Relaxed crystal structures

Zr5Si2Te2 (Cmce), relaxed in r2SCAN:
{"group": "Cmce", "cell": {"a": 14.669, "b": 7.191, "c": 7.163}, "sites": [["Zr", "4a", 0, 0, 0], ["Zr", "16g", 0.1198, 0.1689, 0.3283], ["Si", "8f", 0, 0.1236, 0.6227], ["Te", "8d", 0.2068, 0, 0]]}

ZrSiSe (P4/nmm), relaxed in r2SCAN:
{"group": "P4/nmm", "origin": 2, "cell": {"a": 3.595, "c": 8.783}, "sites": [["Zr", "2c", 0.25, 0.25, 0.2459], ["Si", "2a", 0.75, 0.25, 0], ["Se", "2c", 0.25, 0.25, 0.6328]]}
